Relaxed crystal structures

Bi2CdO6 (Pnnm), relaxed in r2SCAN:
{"group": "Pnnm", "cell": {"a": 4.966, "b": 4.986, "c": 10.09}, "sites": [["Cd", "2a", 0, 0, 0], ["Bi", "4e", 0, 0, 0.3327], ["O", "4g", 0.3089, 0.3213, 0], ["O", "8h", 0.2919, 0.3077, 0.3239]]}

Bi2HgO6 (P42/mnm), relaxed in r2SCAN:
{"group": "P4_2/mnm", "cell": {"a": 4.983, "c": 10.329}, "sites": [["Bi", "4e", 0, 0, 0.3325], ["Hg", "2a", 0, 0, 0], ["O", "4f", 0.3158, 0.3158, 0], ["O", "8j", 0.2987, 0.2987, 0.3222]]}

BiInO4 (P21/c), relaxed in r2SCAN:
{"group": "P2_1/c", "cell": {"a": 6.638, "b": 4.916, "c": 5.967, "beta": 124.3}, "sites": [["Bi", "2a", 0, 0, 0], ["In", "2b", 0.5, 0, 0], ["O", "4e", 0.1528, 0.2907, 0.3162], ["O", "4e", 0.6638, 0.3105, 0.3123]]}

YBiO4 (P21/c), relaxed in r2SCAN:
{"group": "P2_1/c", "cell": {"a": 6.939, "b": 5.043, "c": 6.001, "beta": 125.21}, "sites": [["Bi", "2a", 0, 0, 0], ["Y", "2b", 0.5, 0, 0], ["O", "4e", 0.1477, 0.278, 0.3255], ["O", "4e", 0.6733, 0.3263, 0.307]]}

LaBiO4 (P21/c), relaxed in r2SCAN:
{"group": "P2_1/c", "cell": {"a": 7.506, "b": 5.545, "c": 5.653, "beta": 131.57}, "sites": [["Bi", "2a", 0, 0, 0], ["La", "2b", 0.5, 0, 0], ["O", "4e", 0.1614, 0.206, 0.4264], ["O", "4e", 0.6861, 0.3443, 0.3058]]}

SmBiO4 (P21/c), relaxed in r2SCAN:
{"group": "P2_1/c", "cell": {"a": 7.362, "b": 5.466, "c": 5.543, "beta": 132.04}, "sites": [["Bi", "2a", 0, 0, 0], ["Sm", "2b", 0.5, 0, 0], ["O", "4e", 0.1762, 0.203, 0.4451], ["O", "4e", 0.6882, 0.3338, 0.324]]}

YBiO4 (P21/c), relaxed in r2SCAN:
{"group": "P2_1/c", "cell": {"a": 7.273, "b": 5.38, "c": 5.465, "beta": 132.2}, "sites": [["Bi", "2a", 0, 0, 0], ["Y", "2b", 0.5, 0, 0], ["O", "4e", 0.1794, 0.1979, 0.4558], ["O", "4e", 0.6851, 0.3288, 0.329]]}

TlBiO4 (P21/c), relaxed in r2SCAN:
{"group": "P2_1/c", "cell": {"a": 6.817, "b": 5.044, "c": 5.974, "beta": 123.65}, "sites": [["Bi", "2a", 0, 0, 0], ["Tl", "2b", 0.5, 0, 0], ["O", "4e", 0.1421, 0.2846, 0.3138], ["O", "4e", 0.6681, 0.325, 0.3091]]}

Bi2CuO6 (P21/c), relaxed in r2SCAN:
{"group": "P2_1/n", "cell": {"a": 4.858, "b": 4.86, "c": 9.717, "beta": 91.2}, "sites": [["Cu", "2a", 0, 0, 0], ["Bi", "4e", 0.0009, 0.0076, 0.3331], ["O", "4e", 0.2993, 0.299, 0.0006], ["O", "4e", 0.3134, 0.3202, 0.3408], ["O", "4e", 0.6905, 0.6983, 0.3382]]}

TlBiO4 (Pmc21), relaxed in r2SCAN:
{"group": "Pmc2_1", "cell": {"a": 3.373, "b": 4.947, "c": 10.536}, "sites": [["Bi", "2a", 0, 0.6213, 0.86], ["Tl", "2b", 0.5, 0.858, 0.1217], ["O", "2a", 0, 0.9472, -0.0105], ["O", "2b", 0.5, 0.4811, 0.9681], ["O", "2b", 0.5, 0.7834, 0.7535], ["O", "2a", 0, 0.7028, 0.2378]]}

TlBiO4 (P2/c), relaxed in r2SCAN:
{"group": "P2/c", "cell": {"a": 5.106, "b": 5.997, "c": 5.459, "beta": 93.85}, "sites": [["Bi", "2e", 0, 0.1707, 0.25], ["Tl", "2f", 0.5, 0.685, 0.25], ["O", "4g", 0.2231, 0.0924, 0.9431], ["O", "4g", 0.259, 0.3954, 0.4147]]}

TlBiO4 (P21/c), relaxed in r2SCAN:
{"group": "P2_1/c", "cell": {"a": 7.876, "b": 5.476, "c": 7.793, "beta": 99.79}, "sites": [["Tl", "4e", 0.151, 0.2421, 0.3639], ["Bi", "4e", 0.3341, 0.7466, 0.1801], ["O", "4e", 0.1012, 0.5583, 0.1814], ["O", "4e", 0.1825, 0.4477, 0.6045], ["O", "4e", 0.3235, 0.5937, 0.9309], ["O", "4e", 0.4284, 0.0791, 0.8139]]}

TlBiO4 (I41md), relaxed in r2SCAN:
{"group": "I4_1md", "cell": {"a": 7.022, "c": 6.922}, "sites": [["Bi", "4a", 0, 0, 0], ["Tl", "4a", 0, 0, 0.4889], ["O", "8b", 0, 0.3081, 0.0087], ["O", "8b", 0, 0.3065, 0.4776]]}

TlBiO4 (Fdd2), relaxed in r2SCAN:
{"group": "Fdd2", "cell": {"a": 9.847, "b": 10.006, "c": 6.915}, "sites": [["Bi", "8a", 0, 0, 0], ["Tl", "8a", 0, 0, 0.4884], ["O", "16b", 0.1502, 0.1581, 0.0088], ["O", "16b", 0.1457, 0.1605, 0.4769]]}
